Relaxed surfaces of SiZnP2 (Pna21)

Miller indices refer to the conventional cell with roughly a = 6.5 Å, b = 7.6 Å, c = 18.6 Å. A slab's termination, or an adsorbate's site, needn't be the most stable one. Unless it was free, the lattice is the bulk crystal's, which may come from another functional.

A (010) slab (48 P, 24 Si and 24 Zn atoms), relaxed in r2SCAN:
96
Lattice="6.4613 0 0 0 18.5029 0 0 0 27.361" pbc="T T F"
P 2.737 3.758 6.635
P 2.695 9.892 6.672
P 4.788 16.141 6.716
P 0.676 0.86 6.989
P 0.355 13.106 7.008
P 4.992 7.058 7.065
Zn 2.939 5.915 7.379
Zn 2.46 12.066 7.411
Si 0.931 3.014 7.485
Si 4.507 9.154 7.532
Si 0.113 15.273 7.472
Zn 5.102 18.299 7.455
Zn 3.665 3.116 8.796
P 5.899 3.958 8.833
Zn 1.747 9.292 8.817
Zn 3.808 15.452 8.82
P 1.568 16.247 8.831
Si 1.495 0.025 8.893
Si 5.957 6.232 8.92
P 5.979 10.097 8.896
Si 5.925 12.353 8.918
P 3.646 0.759 9.01
P 1.634 6.932 9.019
P 3.797 13.096 9.013
P 0.432 0.745 10.765
Zn 0.486 3.102 10.834
Si 2.739 6.188 10.846
P 4.87 6.908 10.789
P 0.556 13.086 10.767
Zn 0.51 15.442 10.841
Si 4.741 0.048 10.854
P 2.714 3.93 10.86
Zn 4.925 9.276 10.878
P 2.721 10.127 10.858
Si 2.7 12.389 10.852
P 4.737 16.276 10.875
Zn 1.554 0.031 12.719
P 3.748 0.868 12.694
Si 3.737 3.123 12.717
Zn 5.998 6.198 12.729
P 1.753 7.023 12.676
Si 1.75 9.293 12.713
Zn 5.948 12.363 12.724
P 3.741 13.186 12.683
Si 3.754 15.439 12.725
P 5.874 3.845 12.8
P 6.067 10.012 12.807
P 1.626 16.168 12.798
Zn 4.784 0.031 14.642
Si 0.506 3.123 14.644
P 2.643 3.845 14.561
Zn 2.767 6.198 14.632
Si 4.981 9.293 14.648
P 2.837 10.012 14.554
Zn 2.718 12.363 14.637
Si 0.523 15.439 14.636
P 4.856 16.168 14.563
P 0.517 0.868 14.667
P 4.983 7.023 14.685
P 0.511 13.186 14.678
Si 1.51 0.048 16.507
Zn 3.717 3.102 16.528
P 5.944 3.93 16.501
Si 5.97 6.188 16.515
Zn 1.695 9.276 16.483
P 5.952 10.127 16.503
Si 5.931 12.389 16.509
Zn 3.74 15.442 16.52
P 1.506 16.276 16.486
P 3.663 0.745 16.596
P 1.639 6.908 16.572
P 3.787 13.086 16.594
P 4.865 6.932 18.342
P 0.567 13.096 18.348
P 0.415 0.759 18.351
Si 2.727 6.232 18.441
Si 2.694 12.353 18.443
Si 4.726 0.025 18.468
P 2.669 3.958 18.528
Zn 4.978 9.292 18.544
P 2.749 10.097 18.465
Zn 0.577 15.452 18.541
P 4.798 16.247 18.53
Zn 0.435 3.116 18.565
Si 1.276 9.154 19.829
Si 4.162 3.014 19.876
Zn 5.69 12.066 19.95
Si 3.343 15.273 19.889
Zn 1.871 18.299 19.906
Zn 6.169 5.915 19.982
P 1.761 7.058 20.296
P 3.906 0.86 20.372
P 3.586 13.106 20.353
P 1.558 16.141 20.645
P 5.968 3.758 20.726
P 5.925 9.892 20.689

A (011) slab (48 P, 24 Si and 24 Zn atoms), relaxed in r2SCAN with the first 36 atoms held:
96
Lattice="6.4613 0 0 0 20.0014 0 0 0 27.6322" pbc="T T F"
Si 0.525 8.271 11.286
Si 2.705 18.272 11.286
P 1.581 2.518 11.667
P 1.649 12.519 11.667
Si 3.709 1.824 11.887
Si 5.983 11.825 11.887
P 0.504 6.205 12.195
P 2.726 16.206 12.195
Zn 4.768 5.407 12.463
Zn 4.924 15.407 12.463
P 5.957 9.714 12.682
P 3.735 19.715 12.682
Zn 3.745 8.974 13.049
Zn 5.947 18.975 13.049
P 4.812 3.191 13.305
P 4.88 13.192 13.305
Si 0.478 2.542 13.635
Si 2.753 12.543 13.635
P 3.635 6.82 13.997
P 6.056 16.821 13.997
Si 1.489 6.139 14.218
Si 1.742 16.14 14.218
P 0.504 0.481 14.553
P 2.726 10.482 14.553
Zn 0.514 9.698 14.812
Zn 2.716 19.699 14.812
P 1.466 4.014 15.018
P 1.765 14.014 15.018
Zn 3.687 3.278 15.387
Zn 6.005 13.278 15.387
P 0.405 7.499 15.651
P 2.826 17.5 15.651
Si 4.719 6.859 15.972
Si 4.973 16.86 15.972
P 3.801 1.125 16.343
P 5.891 11.125 16.343
P 3.436 4.545 7.131
P 6.256 14.546 7.131
P 3.02 6.777 7.329
P 0.211 16.777 7.329
P 1.406 1.187 7.716
P 1.825 11.188 7.716
Si 1.698 3.292 7.823
Si 1.533 13.293 7.823
Zn 0.874 6.82 8.169
Zn 2.356 16.821 8.169
Zn 3.386 0.496 8.638
P 0.249 4.671 8.649
Zn 6.306 10.497 8.638
P 2.982 14.672 8.649
Si 4.61 4.025 9.033
Si 5.082 14.026 9.033
P 5.896 8.254 9.257
P 3.796 18.255 9.257
Si 3.748 7.382 9.43
Si 5.944 17.383 9.43
P 4.731 1.923 9.846
P 4.961 11.924 9.846
Zn 0.537 1.129 9.993
Zn 2.694 11.13 9.993
P 3.713 5.429 10.476
P 5.979 15.43 10.476
Zn 1.511 4.684 10.757
P 2.675 8.882 10.808
Zn 1.719 14.684 10.757
P 0.556 18.883 10.808
Si 5.909 0.424 16.557
Si 3.783 10.425 16.557
P 4.65 4.78 16.884
P 5.042 14.781 16.884
Zn 0.426 4.022 17.147
Zn 2.805 14.022 17.147
P 3.721 8.323 17.353
P 5.971 18.324 17.353
P 0.629 1.755 17.914
Zn 1.468 7.773 17.851
P 2.601 11.755 17.914
Zn 1.763 17.773 17.851
Si 2.768 1.076 18.383
Si 0.463 11.077 18.383
P 1.581 5.55 18.676
P 1.649 15.55 18.676
Si 3.631 4.667 18.939
Si 6.061 14.668 18.939
Zn 5.22 8.061 19.147
Zn 4.472 18.062 19.147
P 0.668 9.209 19.518
P 2.562 19.21 19.518
Zn 5.799 2.468 19.665
Zn 3.892 12.469 19.665
P 3.525 2.615 19.855
P 6.167 12.616 19.855
Si 0.067 4.726 20.041
Si 3.164 14.726 20.041
P 4.811 6.055 20.28
P 4.881 16.056 20.28

A (110) slab (72 P, 36 Si and 36 Zn atoms), relaxed in r2SCAN with the first 62 atoms held:
144
Lattice="9.9723 0 0 0 18.5029 0 0 0 28.6271" pbc="T T F"
P 3.465 17.78 11.206
Zn 3.477 3.082 11.284
P 3.352 5.437 11.327
Zn 3.439 15.427 11.328
Zn 5.546 6.175 11.77
Zn 5.508 12.333 11.814
P 5.633 14.688 11.771
P 5.52 8.528 11.892
Zn 7.758 0.002 12.104
P 7.682 2.371 12.097
Si 7.626 9.242 12.26
P 7.662 11.512 12.321
Zn 9.903 3.082 12.509
P 0.009 17.78 12.508
P 9.881 5.437 12.639
Zn 9.866 15.427 12.553
Si 2.015 6.157 12.993
P 2.044 8.413 13.045
Si 1.982 12.349 13.027
P 2.05 14.604 13.05
Zn 4.22 0.002 13.336
P 4.24 2.371 13.41
Si 4.088 9.242 13.492
P 4.022 11.512 13.465
Si 6.349 3.097 13.755
P 6.382 5.352 13.818
Si 6.321 15.408 13.793
P 6.377 17.664 13.814
Si 8.45 6.157 14.226
P 8.394 8.413 14.206
P 8.389 14.604 14.201
Si 8.422 12.349 14.264
Si 0.711 18.494 14.528
P 0.776 2.261 14.554
P 0.559 11.623 14.609
Zn 0.579 9.254 14.683
Si 2.816 3.097 14.992
P 2.749 5.352 14.969
Si 2.784 15.408 15.026
P 2.755 17.664 14.974
P 4.89 14.688 15.38
Zn 4.905 6.175 15.466
P 4.789 8.528 15.511
Zn 4.868 12.333 15.51
P 7.109 2.261 15.699
Si 7.145 18.494 15.76
Zn 7.012 9.254 15.915
P 7.089 11.623 15.923
P 9.251 17.78 16.128
Zn 9.263 3.082 16.205
P 9.138 5.437 16.248
Zn 9.225 15.427 16.25
Zn 1.36 6.175 16.691
Zn 1.322 12.333 16.735
P 1.447 14.688 16.693
P 1.334 8.528 16.813
Zn 3.572 0.002 17.026
P 3.496 2.371 17.018
Si 3.439 9.242 17.181
P 3.476 11.512 17.242
Zn 5.717 3.082 17.431
P 5.795 17.78 17.43
P 1.789 2.443 7.01
P 9.67 8.301 7.091
P 1.625 11.501 7.412
P 4.432 17.841 7.435
Zn 2.372 0.327 7.593
P 4.014 5.601 7.629
Zn 3.721 3.295 7.943
P 6.211 8.417 7.938
Si 1.387 9.426 7.878
P 6.402 14.573 8.081
Zn 4.316 15.66 8.085
P 8.399 2.463 8.339
P 8.253 11.467 8.363
Si 5.857 6.36 8.538
Si 8.236 9.177 8.585
Si 0.574 3.111 8.735
Si 6.358 12.447 8.696
P 0.542 5.399 8.77
Zn 8.526 0.247 8.867
P 0.648 17.702 8.886
P 2.597 14.527 9.204
Si 2.579 6.132 9.286
Si 2.542 12.242 9.268
P 2.62 8.391 9.374
Si 0.678 15.559 9.382
Si 4.853 18.472 9.498
P 4.97 2.252 9.617
Zn 4.798 9.182 9.7
P 4.663 11.543 9.704
Si 7.032 3.044 10.013
P 7.002 5.316 10.085
Si 6.948 15.431 10.073
P 6.902 17.669 10.071
Zn 9.166 6.176 10.501
Zn 9.036 12.232 10.499
P 9.03 14.613 10.473
P 8.956 8.518 10.62
P 1.302 2.318 10.78
Si 1.389 0.063 10.884
Zn 1.19 9.253 11.036
P 1.281 11.617 11.018
Zn 5.687 15.408 17.481
P 5.678 5.444 17.577
Si 7.786 6.16 17.872
Si 7.803 12.38 17.924
P 7.904 8.4 17.958
P 7.86 14.631 18.001
P 0.083 2.31 18.266
Zn 9.905 18.455 18.299
Si 9.951 9.228 18.531
P 9.811 11.522 18.457
Si 2.153 3.055 18.691
P 2.213 5.31 18.736
P 2.116 17.623 18.68
Si 2.104 15.364 18.767
P 4.188 14.572 19.132
Si 4.263 6.123 19.221
P 4.116 8.389 19.183
Zn 6.221 9.288 19.19
Si 4.112 12.299 19.26
P 6.291 11.58 19.449
P 6.606 2.248 19.506
Si 6.571 18.456 19.471
Si 8.657 3.05 19.802
P 8.652 5.297 19.828
Zn 0.722 6.505 20.013
Si 8.597 15.472 20.014
Si 3.367 0.128 20.125
P 8.585 17.735 20.067
Zn 1.063 12.599 20.163
Zn 2.491 9.582 20.468
P 0.76 14.878 20.479
P 2.857 2.187 20.635
P 0.386 8.657 20.629
Zn 4.897 3.314 20.695
Zn 5.431 15.577 20.829
Zn 6.754 5.682 20.933
P 3.023 11.719 21.067
Zn 6.986 12.971 21.062
P 5.136 17.882 21.137
P 4.613 5.559 21.367
P 7.429 14.944 21.886

A (100) slab (48 P, 24 Si and 24 Zn atoms), relaxed in r2SCAN:
96
Lattice="7.596 0 0 0 18.5029 0 0 0 26.053" pbc="T T F"
P 2.79 17.862 6.655
P 6.801 17.701 6.888
P 7.461 5.312 7.086
P 2.112 5.47 7.086
Zn 3.48 15.821 7.374
Zn 2.937 3.355 7.469
Si 5.907 15.831 7.474
Si 6.995 3.264 7.675
P 1.028 11.792 7.898
P 1.117 2.019 8.04
Si 1.095 18.225 8.007
Zn 4.688 18.421 7.966
P 4.969 2.352 8.105
P 4.675 11.472 8.342
Zn 0.916 9.656 8.607
Si 4.643 9.412 8.848
Si 2.69 6.044 9.217
Zn 6.639 6.099 9.217
P 2.78 8.334 9.241
Si 2.733 12.277 9.204
Zn 6.76 12.305 9.222
P 2.917 14.543 9.259
P 6.603 14.703 9.28
P 6.582 8.474 9.37
P 4.629 5.319 10.183
P 1.012 17.716 10.223
Zn 0.959 3.019 10.289
Si 4.751 3.053 10.276
Zn 0.994 15.38 10.323
P 4.685 17.616 10.274
P 0.942 5.385 10.438
Si 4.733 15.34 10.371
P 2.926 2.21 11.286
Si 2.856 18.43 11.286
Zn 6.636 18.447 11.291
P 6.575 2.319 11.377
P 2.782 11.615 11.4
Zn 2.828 9.252 11.492
P 6.713 11.497 11.524
Si 6.658 9.227 11.558
Zn 4.741 6.141 12.422
Si 0.927 6.118 12.544
P 0.9 8.381 12.541
Si 0.961 12.299 12.536
Zn 4.733 12.294 12.534
P 0.932 14.556 12.535
P 4.793 14.65 12.506
P 4.796 8.496 12.591
Zn 2.863 3.043 13.519
Si 6.635 3.048 13.517
P 6.665 5.305 13.518
P 2.803 5.399 13.547
Si 6.669 15.369 13.509
P 6.696 17.633 13.512
P 2.801 17.747 13.462
Zn 2.855 15.392 13.631
P 0.883 2.245 14.529
Si 0.938 18.479 14.495
Zn 4.768 0.001 14.561
P 4.814 2.363 14.653
P 1.021 11.57 14.676
Zn 0.96 9.196 14.762
Si 4.74 9.178 14.767
P 4.67 11.461 14.767
P 6.654 14.636 15.615
Si 2.863 6.088 15.682
Zn 6.602 6.129 15.73
P 2.911 8.365 15.779
P 6.584 8.464 15.83
Si 2.845 12.304 15.777
Zn 6.637 12.27 15.764
P 2.967 14.57 15.87
P 1.014 17.726 16.683
Si 4.863 3.026 16.849
Zn 0.836 3.054 16.831
P 4.679 5.292 16.794
P 0.993 5.452 16.773
Si 4.906 15.295 16.836
Zn 0.957 15.351 16.836
P 4.816 17.586 16.812
Si 2.953 0.16 17.205
Zn 6.681 0.404 17.446
P 2.921 2.221 17.711
P 2.627 11.604 17.948
Si 6.501 8.973 18.046
P 6.479 11.27 18.013
Zn 2.908 9.169 18.087
P 6.568 2.541 18.155
Si 0.601 12.516 18.378
Si 1.689 6.58 18.579
Zn 4.659 12.607 18.584
Zn 4.117 6.569 18.679
P 0.135 14.564 18.967
P 5.484 14.721 18.967
P 0.795 8.45 19.165
P 4.806 8.61 19.398
